Relaxed surfaces of RhCr2O6 (Cmmm)

Miller indices refer to the conventional cell with roughly a = 6.3 Å, b = 18.9 Å, c = 3.0 Å. A slab's termination, or an adsorbate's site, needn't be the most stable one. Unless it was free, the lattice is the bulk crystal's, which may come from another functional.

A (100) slab (12 Cr, 36 O and 6 Rh atoms, net moment 21 μB), relaxed in RPBE:
54
Lattice="3.0062 0 0 0 19.1559 0 0 0 23.2416" pbc="T T F"
O 0 0 7.084
O 0 6.333 7.312
O 0 12.823 7.312
Rh 1.503 0 8.312
O 1.503 2.033 8.293
Cr 1.503 6.376 8.33
O 1.503 8.293 8.272
O 1.503 10.863 8.272
Cr 1.503 12.78 8.33
O 1.503 17.122 8.293
O 1.503 4.402 8.352
Rh 0 9.578 8.425
O 1.503 14.753 8.352
Cr 0 3.213 8.581
Cr 0 15.943 8.581
O 0 0 9.634
O 0 6.364 9.707
O 0 12.792 9.707
O 0 9.578 10.341
O 0 3.197 10.378
O 0 15.959 10.378
Rh 0 0 11.621
O 1.503 1.311 11.621
Cr 1.503 3.212 11.621
O 1.503 5.116 11.621
Cr 0 6.367 11.621
O 1.503 7.575 11.621
Rh 1.503 9.578 11.621
O 1.503 11.58 11.621
Cr 0 12.789 11.621
O 1.503 14.04 11.621
Cr 1.503 15.944 11.621
O 1.503 17.844 11.621
O 0 3.197 12.864
O 0 9.578 12.9
O 0 15.959 12.864
O 0 6.364 13.535
O 0 12.792 13.535
O 0 0 13.608
Cr 0 3.213 14.66
Cr 0 15.943 14.66
Rh 0 9.578 14.817
Rh 1.503 0 14.93
O 1.503 2.033 14.948
O 1.503 4.402 14.89
Cr 1.503 6.376 14.912
Cr 1.503 12.78 14.912
O 1.503 14.753 14.89
O 1.503 17.122 14.948
O 1.503 8.293 14.97
O 1.503 10.863 14.97
O 0 6.333 15.929
O 0 12.823 15.929
O 0 0 16.158

A (100) slab with O added as an adsorbate (24 Cr, 73 O and 12 Rh atoms, net moment 39.9 μB), relaxed in RPBE with the first 66 atoms held:
109
Lattice="6.0125 0 0 0 19.1559 0 0 0 23.2416" pbc="T T F"
O 0 0 5.834
O 3.006 0 5.834
O 0 6.333 6.062
O 3.006 6.333 6.062
O 0 12.823 6.062
O 3.006 12.823 6.062
O 1.503 2.033 7.043
O 4.509 2.033 7.043
O 1.503 8.293 7.022
O 4.509 8.293 7.022
O 1.503 10.863 7.022
O 4.509 10.863 7.022
O 1.503 17.122 7.043
O 4.509 17.122 7.043
Rh 1.503 0 7.062
Rh 4.509 0 7.062
O 1.503 4.402 7.102
O 4.509 4.402 7.102
Cr 1.503 6.376 7.08
Cr 4.509 6.376 7.08
Cr 1.503 12.78 7.08
Cr 4.509 12.78 7.08
O 1.503 14.753 7.102
O 4.509 14.753 7.102
Rh 0 9.578 7.175
Rh 3.006 9.578 7.175
Cr 0 3.213 7.331
Cr 3.006 3.213 7.331
Cr 0 15.943 7.331
Cr 3.006 15.943 7.331
O 0 0 8.384
O 3.006 0 8.384
O 0 6.364 8.457
O 3.006 6.364 8.457
O 0 12.792 8.457
O 3.006 12.792 8.457
O 0 3.197 9.128
O 3.006 3.197 9.128
O 0 9.578 9.091
O 3.006 9.578 9.091
O 0 15.959 9.128
O 3.006 15.959 9.128
Rh 0 0 10.371
Rh 3.006 0 10.371
O 1.503 1.311 10.371
O 4.509 1.311 10.371
Cr 1.503 3.212 10.371
Cr 4.509 3.212 10.371
O 1.503 5.116 10.371
O 4.509 5.116 10.371
Cr 0 6.367 10.371
Cr 3.006 6.367 10.371
O 1.503 7.575 10.371
O 4.509 7.575 10.371
Rh 1.503 9.578 10.371
Rh 4.509 9.578 10.371
O 1.503 11.58 10.371
O 4.509 11.58 10.371
Cr 0 12.789 10.371
Cr 3.006 12.789 10.371
O 1.503 14.04 10.371
O 4.509 14.04 10.371
Cr 1.503 15.944 10.371
Cr 4.509 15.944 10.371
O 1.503 17.844 10.371
O 4.509 17.844 10.371
O 0 15.952 11.509
O 0 3.197 11.614
O 3.006 3.196 11.613
O 3.006 9.572 11.65
O 3.006 15.956 11.603
O 0 9.572 11.65
O 0 6.366 12.284
O 3.006 6.366 12.284
O 0 12.793 12.278
O 3.006 12.808 12.291
O 0 0.002 12.354
O 3.006 19.148 12.355
Cr 0 3.214 13.411
Cr 3.006 3.209 13.41
Cr 3.006 15.947 13.366
O 1.503 4.401 13.637
O 4.509 4.401 13.637
Rh 0 9.583 13.567
Rh 3.006 9.584 13.566
O 1.502 2.03 13.695
O 4.511 2.03 13.695
Cr 1.503 6.379 13.661
Cr 4.51 6.379 13.661
O 1.503 8.297 13.722
O 4.509 8.297 13.722
O 1.503 10.869 13.711
O 4.51 10.869 13.711
Cr 1.509 12.792 13.657
Cr 4.504 12.792 13.657
O 1.517 14.763 13.657
O 4.495 14.763 13.657
O 1.52 17.116 13.689
O 4.492 17.116 13.689
Rh 1.503 19.151 13.676
Rh 4.509 19.151 13.676
Cr 0 15.939 14.052
O 0 6.332 14.678
O 3.006 6.332 14.678
O 0 12.824 14.664
O 3.006 12.803 14.686
O 3.006 0.02 14.905
O 0 19.147 14.903
O 0 15.911 15.616

A (100) slab (24 Cr, 72 O and 12 Rh atoms, net moment 42 μB), relaxed in RPBE with the first 66 atoms held:
108
Lattice="6.0125 0 0 0 19.1559 0 0 0 23.2416" pbc="T T F"
O 0 0 5.834
O 3.006 0 5.834
O 0 6.333 6.062
O 3.006 6.333 6.062
O 0 12.823 6.062
O 3.006 12.823 6.062
O 1.503 2.033 7.043
O 4.509 2.033 7.043
O 1.503 8.293 7.022
O 4.509 8.293 7.022
O 1.503 10.863 7.022
O 4.509 10.863 7.022
O 1.503 17.122 7.043
O 4.509 17.122 7.043
Rh 1.503 0 7.062
Rh 4.509 0 7.062
O 1.503 4.402 7.102
O 4.509 4.402 7.102
Cr 1.503 6.376 7.08
Cr 4.509 6.376 7.08
Cr 1.503 12.78 7.08
Cr 4.509 12.78 7.08
O 1.503 14.753 7.102
O 4.509 14.753 7.102
Rh 0 9.578 7.175
Rh 3.006 9.578 7.175
Cr 0 3.213 7.331
Cr 3.006 3.213 7.331
Cr 0 15.943 7.331
Cr 3.006 15.943 7.331
O 0 0 8.384
O 3.006 0 8.384
O 0 6.364 8.457
O 3.006 6.364 8.457
O 0 12.792 8.457
O 3.006 12.792 8.457
O 0 3.197 9.128
O 3.006 3.197 9.128
O 0 9.578 9.091
O 3.006 9.578 9.091
O 0 15.959 9.128
O 3.006 15.959 9.128
Rh 0 0 10.371
Rh 3.006 0 10.371
O 1.503 1.311 10.371
O 4.509 1.311 10.371
Cr 1.503 3.212 10.371
Cr 4.509 3.212 10.371
O 1.503 5.116 10.371
O 4.509 5.116 10.371
Cr 0 6.367 10.371
Cr 3.006 6.367 10.371
O 1.503 7.575 10.371
O 4.509 7.575 10.371
Rh 1.503 9.578 10.371
Rh 4.509 9.578 10.371
O 1.503 11.58 10.371
O 4.509 11.58 10.371
Cr 0 12.789 10.371
Cr 3.006 12.789 10.371
O 1.503 14.04 10.371
O 4.509 14.04 10.371
Cr 1.503 15.944 10.371
Cr 4.509 15.944 10.371
O 1.503 17.844 10.371
O 4.509 17.844 10.371
O 0 3.197 11.613
O 3.006 3.197 11.613
O 3.006 9.574 11.65
O 0 15.96 11.614
O 3.006 15.959 11.614
O 0 9.573 11.65
O 0 6.364 12.285
O 3.006 6.364 12.285
O 0 12.793 12.28
O 3.006 12.792 12.288
O 0 0 12.358
O 3.006 0 12.358
Cr 0 3.213 13.41
Cr 3.006 3.213 13.41
Cr 0 15.942 13.411
Cr 3.006 15.942 13.411
O 1.503 4.402 13.64
O 4.509 4.402 13.64
Rh 0 9.578 13.567
Rh 3.006 9.578 13.566
O 1.503 14.753 13.639
O 4.509 14.753 13.639
Rh 1.503 0 13.679
Rh 4.509 0 13.679
O 1.503 2.034 13.697
O 4.509 2.034 13.697
Cr 1.503 6.376 13.662
Cr 4.509 6.376 13.662
O 1.503 8.293 13.721
O 4.51 8.293 13.721
O 1.504 10.863 13.718
O 4.509 10.863 13.718
Cr 1.507 12.779 13.662
Cr 4.506 12.779 13.662
O 1.503 17.123 13.698
O 4.51 17.123 13.698
O 0 6.332 14.68
O 3.006 6.332 14.68
O 0 12.822 14.673
O 3.006 12.824 14.686
O 0 0 14.907
O 3.006 0.001 14.908

A (100) slab with OH added as an adsorbate (24 Cr, 1 H, 73 O and 12 Rh atoms, net moment 40.7 μB), relaxed in RPBE with the first 66 atoms held:
110
Lattice="6.0125 0 0 0 19.1559 0 0 0 23.2416" pbc="T T F"
O 0 0 5.834
O 3.006 0 5.834
O 0 6.333 6.062
O 3.006 6.333 6.062
O 0 12.823 6.062
O 3.006 12.823 6.062
O 1.503 2.033 7.043
O 4.509 2.033 7.043
O 1.503 8.293 7.022
O 4.509 8.293 7.022
O 1.503 10.863 7.022
O 4.509 10.863 7.022
O 1.503 17.122 7.043
O 4.509 17.122 7.043
Rh 1.503 0 7.062
Rh 4.509 0 7.062
O 1.503 4.402 7.102
O 4.509 4.402 7.102
Cr 1.503 6.376 7.08
Cr 4.509 6.376 7.08
Cr 1.503 12.78 7.08
Cr 4.509 12.78 7.08
O 1.503 14.753 7.102
O 4.509 14.753 7.102
Rh 0 9.578 7.175
Rh 3.006 9.578 7.175
Cr 0 3.213 7.331
Cr 3.006 3.213 7.331
Cr 0 15.943 7.331
Cr 3.006 15.943 7.331
O 0 0 8.384
O 3.006 0 8.384
O 0 6.364 8.457
O 3.006 6.364 8.457
O 0 12.792 8.457
O 3.006 12.792 8.457
O 0 3.197 9.128
O 3.006 3.197 9.128
O 0 9.578 9.091
O 3.006 9.578 9.091
O 0 15.959 9.128
O 3.006 15.959 9.128
Rh 0 0 10.371
Rh 3.006 0 10.371
O 1.503 1.311 10.371
O 4.509 1.311 10.371
Cr 1.503 3.212 10.371
Cr 4.509 3.212 10.371
O 1.503 5.116 10.371
O 4.509 5.116 10.371
Cr 0 6.367 10.371
Cr 3.006 6.367 10.371
O 1.503 7.575 10.371
O 4.509 7.575 10.371
Rh 1.503 9.578 10.371
Rh 4.509 9.578 10.371
O 1.503 11.58 10.371
O 4.509 11.58 10.371
Cr 0 12.789 10.371
Cr 3.006 12.789 10.371
O 1.503 14.04 10.371
O 4.509 14.04 10.371
Cr 1.503 15.944 10.371
Cr 4.509 15.944 10.371
O 1.503 17.844 10.371
O 4.509 17.844 10.371
O 3.002 3.214 11.61
O 6.003 3.208 11.58
O 3.002 15.95 11.618
O 6.01 15.95 11.62
O 3 9.563 11.659
O 6.007 9.589 11.656
O 3.027 6.372 12.272
O 0.017 12.785 12.299
O 2.98 12.782 12.34
O 6.009 19.128 12.349
O 5.998 6.394 12.365
O 3.008 19.148 12.353
Cr 5.998 3.209 13.345
Cr 4.419 6.363 13.449
Cr 1.459 12.773 13.439
Cr 2.99 15.931 13.417
Cr 6.004 15.935 13.424
O 1.444 2.026 13.581
O 4.528 4.443 13.586
Rh 2.964 9.574 13.586
Rh 5.971 9.575 13.578
Rh 1.497 0.005 13.662
O 4.571 2.035 13.682
Cr 2.992 3.223 13.696
O 1.389 4.432 13.651
O 4.471 8.262 13.733
O 1.47 10.893 13.711
O 1.487 14.708 13.652
O 4.484 14.724 13.679
O 1.501 17.108 13.721
O 4.495 17.11 13.697
Rh 4.513 19.15 13.672
O 1.449 8.296 13.773
O 4.464 10.863 13.764
Cr 1.344 6.357 13.882
Cr 4.439 12.783 13.895
O 2.814 6.329 14.7
O 3.089 12.808 14.844
O 5.86 12.8 14.769
O 3.003 0.029 14.892
O 0.042 6.36 14.886
O 0.001 19.129 14.903
O 2.919 3.233 15.506
H 3.687 2.803 15.926

A (100) slab with O added as an adsorbate (24 Cr, 73 O and 12 Rh atoms, net moment 39.7 μB), relaxed in RPBE with the first 66 atoms held:
109
Lattice="6.0125 0 0 0 19.1559 0 0 0 23.2416" pbc="T T F"
O 0 0 5.834
O 3.006 0 5.834
O 0 6.333 6.062
O 3.006 6.333 6.062
O 0 12.823 6.062
O 3.006 12.823 6.062
O 1.503 2.033 7.043
O 4.509 2.033 7.043
O 1.503 8.293 7.022
O 4.509 8.293 7.022
O 1.503 10.863 7.022
O 4.509 10.863 7.022
O 1.503 17.122 7.043
O 4.509 17.122 7.043
Rh 1.503 0 7.062
Rh 4.509 0 7.062
O 1.503 4.402 7.102
O 4.509 4.402 7.102
Cr 1.503 6.376 7.08
Cr 4.509 6.376 7.08
Cr 1.503 12.78 7.08
Cr 4.509 12.78 7.08
O 1.503 14.753 7.102
O 4.509 14.753 7.102
Rh 0 9.578 7.175
Rh 3.006 9.578 7.175
Cr 0 3.213 7.331
Cr 3.006 3.213 7.331
Cr 0 15.943 7.331
Cr 3.006 15.943 7.331
O 0 0 8.384
O 3.006 0 8.384
O 0 6.364 8.457
O 3.006 6.364 8.457
O 0 12.792 8.457
O 3.006 12.792 8.457
O 0 3.197 9.128
O 3.006 3.197 9.128
O 0 9.578 9.091
O 3.006 9.578 9.091
O 0 15.959 9.128
O 3.006 15.959 9.128
Rh 0 0 10.371
Rh 3.006 0 10.371
O 1.503 1.311 10.371
O 4.509 1.311 10.371
Cr 1.503 3.212 10.371
Cr 4.509 3.212 10.371
O 1.503 5.116 10.371
O 4.509 5.116 10.371
Cr 0 6.367 10.371
Cr 3.006 6.367 10.371
O 1.503 7.575 10.371
O 4.509 7.575 10.371
Rh 1.503 9.578 10.371
Rh 4.509 9.578 10.371
O 1.503 11.58 10.371
O 4.509 11.58 10.371
Cr 0 12.789 10.371
Cr 3.006 12.789 10.371
O 1.503 14.04 10.371
O 4.509 14.04 10.371
Cr 1.503 15.944 10.371
Cr 4.509 15.944 10.371
O 1.503 17.844 10.371
O 4.509 17.844 10.371
O 3.001 3.214 11.51
O 6.002 3.207 11.609
O 6.007 15.946 11.62
O 2.998 15.951 11.617
O 2.998 9.559 11.659
O 6.004 9.6 11.656
O 3.029 6.367 12.268
O 0.017 12.788 12.281
O 6 0.017 12.356
O 5.992 6.358 12.408
O 2.982 12.782 12.368
O 2.994 19.153 12.355
Cr 5.979 3.224 13.378
Cr 2.977 15.935 13.416
Cr 5.99 15.946 13.423
Cr 4.367 6.364 13.468
Cr 1.413 12.778 13.453
Rh 2.945 9.574 13.585
Rh 5.951 9.574 13.58
Rh 1.489 0.011 13.674
Rh 4.492 0.007 13.675
O 1.479 2.053 13.693
O 4.492 2.056 13.712
O 1.429 4.422 13.701
O 4.478 4.438 13.687
O 4.458 8.256 13.732
O 1.455 10.89 13.723
O 1.476 14.716 13.662
O 4.46 14.731 13.682
O 1.479 17.116 13.705
O 4.492 17.119 13.688
O 1.426 8.288 13.763
O 4.438 10.862 13.771
Cr 1.3 6.372 13.903
Cr 4.369 12.785 13.894
Cr 2.974 3.224 14.081
O 2.805 6.352 14.697
O 5.829 12.801 14.728
O 2.99 -0.001 14.903
O 0.049 6.36 14.949
O 3.062 12.813 14.888
O 5.998 19.145 14.902
O 2.973 3.256 15.645

A (100) slab (24 Cr, 72 O and 12 Rh atoms, net moment 41.7 μB), relaxed in RPBE with the first 66 atoms held:
108
Lattice="6.0125 0 0 0 19.1559 0 0 0 23.2416" pbc="T T F"
O 0 0 5.834
O 3.006 0 5.834
O 0 6.333 6.062
O 3.006 6.333 6.062
O 0 12.823 6.062
O 3.006 12.823 6.062
O 1.503 2.033 7.043
O 4.509 2.033 7.043
O 1.503 8.293 7.022
O 4.509 8.293 7.022
O 1.503 10.863 7.022
O 4.509 10.863 7.022
O 1.503 17.122 7.043
O 4.509 17.122 7.043
Rh 1.503 0 7.062
Rh 4.509 0 7.062
O 1.503 4.402 7.102
O 4.509 4.402 7.102
Cr 1.503 6.376 7.08
Cr 4.509 6.376 7.08
Cr 1.503 12.78 7.08
Cr 4.509 12.78 7.08
O 1.503 14.753 7.102
O 4.509 14.753 7.102
Rh 0 9.578 7.175
Rh 3.006 9.578 7.175
Cr 0 3.213 7.331
Cr 3.006 3.213 7.331
Cr 0 15.943 7.331
Cr 3.006 15.943 7.331
O 0 0 8.384
O 3.006 0 8.384
O 0 6.364 8.457
O 3.006 6.364 8.457
O 0 12.792 8.457
O 3.006 12.792 8.457
O 0 3.197 9.128
O 3.006 3.197 9.128
O 0 9.578 9.091
O 3.006 9.578 9.091
O 0 15.959 9.128
O 3.006 15.959 9.128
Rh 0 0 10.371
Rh 3.006 0 10.371
O 1.503 1.311 10.371
O 4.509 1.311 10.371
Cr 1.503 3.212 10.371
Cr 4.509 3.212 10.371
O 1.503 5.116 10.371
O 4.509 5.116 10.371
Cr 0 6.367 10.371
Cr 3.006 6.367 10.371
O 1.503 7.575 10.371
O 4.509 7.575 10.371
Rh 1.503 9.578 10.371
Rh 4.509 9.578 10.371
O 1.503 11.58 10.371
O 4.509 11.58 10.371
Cr 0 12.789 10.371
Cr 3.006 12.789 10.371
O 1.503 14.04 10.371
O 4.509 14.04 10.371
Cr 1.503 15.944 10.371
Cr 4.509 15.944 10.371
O 1.503 17.844 10.371
O 4.509 17.844 10.371
O 3.004 3.208 11.62
O 6.008 3.206 11.617
O 6.01 15.948 11.619
O 3.002 15.951 11.617
O 3.003 9.558 11.657
O 6.009 9.588 11.657
O 3.028 6.372 12.301
O 5.991 6.374 12.343
O 0.021 12.785 12.301
O 2.984 12.783 12.342
O 3 0 12.358
O 6.006 0.002 12.358
Cr 2.998 3.22 13.422
Cr 5.996 3.222 13.417
Cr 4.468 6.381 13.442
Cr 1.463 12.777 13.441
Cr 2.99 15.935 13.417
Cr 6.004 15.938 13.422
Rh 2.983 9.579 13.583
Rh 5.99 9.578 13.582
Rh 1.495 0.004 13.678
Rh 4.501 -0.002 13.678
O 1.494 2.045 13.694
O 4.497 2.048 13.715
O 1.481 4.432 13.678
O 4.497 4.446 13.657
O 4.492 8.262 13.721
O 1.486 10.894 13.719
O 1.491 14.712 13.659
O 4.487 14.727 13.68
O 1.491 17.11 13.714
O 4.501 17.113 13.694
O 1.475 8.292 13.771
O 4.481 10.864 13.769
Cr 1.437 6.366 13.897
Cr 4.444 12.79 13.896
O 0.089 6.346 14.85
O 2.859 6.352 14.769
O 3.096 12.811 14.847
O 5.866 12.806 14.769
O 2.998 -0.002 14.906
O 6.004 0.004 14.906
